Relaxed structures: Pnma Cd2GeAs4(001) on Fm-3m SrTe(100)

2 cells of Cd2GeAs4(001) on 5 of SrTe(100), with [1-10] along [01-3]; the film is strained by +3.3% and +0.7% in the plane and −1.4% along its normal. The learned potential PET-MAD placed the film on the substrate, for up to three pairs of terminations. DFT then relaxed up to 6 Å on each side of the interface, with the rest of the substrate held and the rest of the film rigid, and the same atoms of each slab alone.

The interface (64 As, 32 Cd, 16 Ge, 30 Sr and 30 Te atoms), relaxed in r2SCAN+rVV10:
172
Lattice="4.723 9.446 0 -9.446 4.723 0 0 0 56" pbc="T T F"
Te -9.442 4.727 6.546
Te -4.719 4.727 6.546
Te 0.004 4.727 6.546
Te -4.719 9.45 6.546
Te 0.004 9.45 6.546
Sr -2.355 2.364 6.672
Sr -7.078 7.087 6.672
Sr -2.355 7.087 6.672
Sr 2.368 7.087 6.672
Sr -2.355 11.81 6.672
Te -2.358 2.365 9.93
Sr -9.439 4.728 9.887
Sr -4.716 4.728 9.887
Sr 0.007 4.728 9.887
Te -7.081 7.089 9.93
Te -2.358 7.089 9.93
Te 2.365 7.089 9.93
Sr -4.716 9.45 9.887
Sr 0.007 9.45 9.887
Te -2.358 11.812 9.93
Te 0 0 13.237
Sr -2.361 2.361 13.237
Te -4.723 4.723 13.237
Te 0 4.723 13.237
Sr -7.085 7.085 13.237
Sr -2.361 7.085 13.237
Sr 2.361 7.085 13.237
Te -4.723 9.446 13.237
Te 0 9.446 13.237
Sr -2.362 11.808 13.237
Sr 0 0 16.577
Te -2.361 2.361 16.577
Sr -4.723 4.723 16.577
Sr 0 4.723 16.577
Te -7.085 7.085 16.577
Te -2.361 7.085 16.577
Te 2.361 7.085 16.577
Sr -4.723 9.446 16.577
Sr 0 9.446 16.577
Te -2.362 11.808 16.577
Sr -2.36 2.364 19.808
Te -4.716 4.735 19.858
Sr -7.087 7.081 19.882
Te -0.017 9.406 19.909
Te 4.696 9.425 19.87
Sr -2.373 11.809 19.9
Te 0.026 4.751 19.959
Sr -2.363 7.063 19.959
Sr 2.363 7.081 19.954
Te -4.723 9.44 19.989
Te -2.387 2.363 22.96
Sr -0.018 0.08 23.149
Sr -4.733 4.623 23.123
Te -7.032 6.981 23.13
Sr -0.062 9.552 23.196
Te -2.424 11.897 23.17
Sr 0.039 4.551 23.323
Sr -4.691 9.451 23.379
Te -2.305 6.912 23.544
Te 2.336 7.153 23.71
As -0.336 2.387 25.906
As 0.798 10.624 26.009
As -6.13 8.489 26.117
As -2.912 9.597 26.142
Cd 1.793 8.142 26.503
Cd -2.073 7.125 26.648
Cd -8.892 4.925 27.115
As -2.454 2.76 27.161
Ge 1.131 3.882 27.23
Cd -5.563 6.147 27.156
Ge -1.227 10.882 27.309
As -4.84 10.003 27.577
As 0.309 6.139 27.691
As -6.611 3.749 27.819
As 3.396 8.655 28.723
As -3.549 6.39 28.889
Ge -2.046 1.486 29.249
As -7.881 7.32 29.264
As -0.822 9.624 29.359
Ge -4.359 8.61 29.505
Cd -4.985 4.29 29.93
Cd -1.18 5.56 29.925
Cd 1.95 6.647 29.868
Cd -3.656 12.672 29.899
As -0.513 2.989 30.483
As 0.594 11.248 30.511
As -6.561 8.901 30.58
As -2.841 10.186 30.61
As -5.315 5.314 32.358
As -1.647 6.587 32.365
As 1.769 7.676 32.358
As -4.008 13.672 32.365
Cd -0.056 2.054 32.97
Cd -6.238 7.797 32.954
Cd -2.418 9.138 32.97
Cd 0.846 10.158 32.954
Ge -3.171 5.057 33.54
Ge -5.533 12.141 33.54
As -6.67 3.692 33.589
As 0.415 6.053 33.589
As -2.445 2.778 34.085
As -4.807 9.863 34.085
As -7.854 7.294 35.076
As -0.769 9.655 35.076
Ge -7.143 5.008 35.612
As -3.645 6.378 35.559
Ge -0.058 7.37 35.612
As 3.44 8.739 35.559
Cd -4.065 2.281 36.206
Cd -0.793 3.303 36.19
Cd -6.426 9.365 36.206
Cd -3.155 10.388 36.19
As -4.998 4.756 36.793
As -1.585 5.847 36.791
As 2.086 7.117 36.793
As -3.947 12.931 36.791
As -0.401 2.308 38.638
As -6.174 8.301 38.64
As -2.762 9.392 38.638
As 0.911 10.662 38.64
Cd -5.251 5.82 39.23
Cd -1.979 6.842 39.239
Cd 1.834 8.181 39.23
Cd -4.341 13.927 39.239
Ge 1.126 3.832 39.818
Ge -1.235 10.917 39.818
As -2.459 2.844 39.868
As -4.821 9.928 39.868
As -6.678 3.752 40.356
As 0.406 6.114 40.356
As -3.626 6.325 41.343
As 3.458 8.686 41.343
As -7.846 7.232 41.839
As -0.761 9.593 41.839
Ge -1.984 1.52 41.887
Ge -4.345 8.604 41.887
Cd -5.057 4.249 42.473
Cd -1.244 5.594 42.465
Cd 2.027 6.611 42.473
Cd -3.605 12.678 42.465
As -0.46 3.044 43.067
As -6.491 8.856 43.066
As -2.821 10.129 43.067
As 0.594 11.217 43.066
As -5.329 5.341 44.871
As -1.665 6.573 44.882
As 1.756 7.702 44.871
As -4.027 13.657 44.882
Cd -0.036 2 45.477
Cd -6.241 7.791 45.485
Cd -2.398 9.084 45.477
Cd 0.844 10.153 45.485
As -6.694 3.74 46.117
Ge -3.204 5.074 46.056
As 0.39 6.101 46.117
Ge -5.565 12.159 46.056
As -2.442 2.8 46.498
As -4.804 9.885 46.498
As -7.858 7.24 47.616
As -0.773 9.601 47.616
As -3.615 6.304 48.149
As 3.47 8.665 48.149
Ge -7.101 4.963 48.214
Ge -0.017 7.325 48.214
Cd -4.399 2.523 48.303
Cd -0.71 3.753 48.301
Cd -6.761 9.607 48.303
Cd -3.072 10.837 48.301
As -5.017 4.789 49.487
As -1.581 5.935 49.486
As 2.068 7.15 49.487
As -3.942 13.019 49.486

The strained slab of Pnma Cd2GeAs4(001) alone (64 As, 32 Cd and 16 Ge atoms), relaxed in r2SCAN+rVV10:
112
Lattice="4.723 9.446 0 -9.446 4.723 0 0 0 38.4" pbc="T T F"
As -0.418 2.406 7.401
As -6.193 8.351 7.401
As -2.78 9.49 7.401
As 0.891 10.712 7.401
Cd -9.017 4.95 8.602
Cd -5.562 6.099 8.602
Cd -1.932 7.312 8.602
Cd 1.522 8.46 8.602
Ge 1.153 3.812 8.665
Ge -1.209 10.896 8.665
As -2.438 2.772 8.762
As -4.8 9.857 8.763
As -6.691 3.725 9.25
As 0.394 6.087 9.25
As -3.624 6.34 10.44
As 3.46 8.702 10.44
As -7.886 7.304 10.746
As -0.802 9.666 10.746
Ge -2.021 1.524 10.857
Ge -4.383 8.608 10.857
Cd -5.102 4.238 11.413
Cd -1.183 5.561 11.428
Cd 1.983 6.599 11.413
Cd -3.545 12.646 11.428
As -0.476 3.036 12.02
As -6.523 8.88 12.023
As -2.837 10.121 12.02
As 0.561 11.242 12.023
As -5.317 5.32 13.844
As -1.648 6.593 13.85
As 1.768 7.682 13.844
As -4.01 13.678 13.85
Cd -6.24 7.803 14.439
Cd 0.845 10.164 14.439
Cd -0.058 2.06 14.455
Cd -2.42 9.144 14.455
Ge -3.173 5.063 15.025
Ge -5.534 12.147 15.025
As -6.672 3.698 15.074
As 0.413 6.059 15.074
As -2.447 2.784 15.57
As -4.808 9.869 15.57
As -7.855 7.3 16.561
As -0.771 9.661 16.561
As -3.647 6.384 17.044
As 3.438 8.745 17.044
Ge -7.144 5.014 17.097
Ge -0.06 7.376 17.097
Cd -4.066 2.287 17.691
Cd -0.795 3.309 17.675
Cd -6.428 9.371 17.691
Cd -3.157 10.394 17.675
As -5 4.762 18.278
As -1.587 5.853 18.276
As 2.084 7.123 18.278
As -3.948 12.938 18.276
As -0.402 2.314 20.123
As -6.175 8.307 20.125
As -2.764 9.398 20.123
As 0.909 10.668 20.125
Cd -5.252 5.826 20.715
Cd -1.981 6.848 20.724
Cd 1.832 8.187 20.715
Cd -4.342 13.933 20.724
Ge 1.125 3.838 21.303
Ge -1.237 10.923 21.303
As -2.461 2.85 21.353
As -4.822 9.934 21.353
As -6.68 3.759 21.841
As 0.405 6.12 21.841
As -3.628 6.331 22.828
As 3.457 8.692 22.828
As -7.847 7.238 23.324
As -0.763 9.599 23.324
Ge -1.985 1.526 23.372
Ge -4.347 8.61 23.372
Cd -5.059 4.255 23.958
Cd -1.245 5.6 23.951
Cd 2.026 6.617 23.958
Cd -3.607 12.684 23.951
As -0.461 3.05 24.552
As -6.493 8.862 24.551
As -2.823 10.134 24.552
As 0.592 11.223 24.551
As -5.33 5.347 26.356
As -1.667 6.579 26.367
As 1.754 7.708 26.356
As -4.028 13.663 26.367
Cd -0.038 2.006 26.962
Cd -6.242 7.797 26.97
Cd -2.399 9.09 26.962
Cd 0.842 10.159 26.97
Ge -3.205 5.08 27.541
Ge -5.567 12.165 27.541
As -6.696 3.746 27.602
As 0.389 6.107 27.602
As -2.444 2.806 27.983
As -4.805 9.891 27.983
As -7.86 7.246 29.101
As -0.775 9.607 29.101
As -3.617 6.31 29.634
As 3.468 8.671 29.634
Ge -7.103 4.97 29.699
Ge -0.018 7.331 29.699
Cd -4.401 2.529 29.788
Cd -0.712 3.759 29.786
Cd -6.762 9.613 29.788
Cd -3.073 10.843 29.786
As -5.019 4.795 30.973
As -1.582 5.941 30.971
As 2.066 7.156 30.973
As -3.944 13.025 30.971
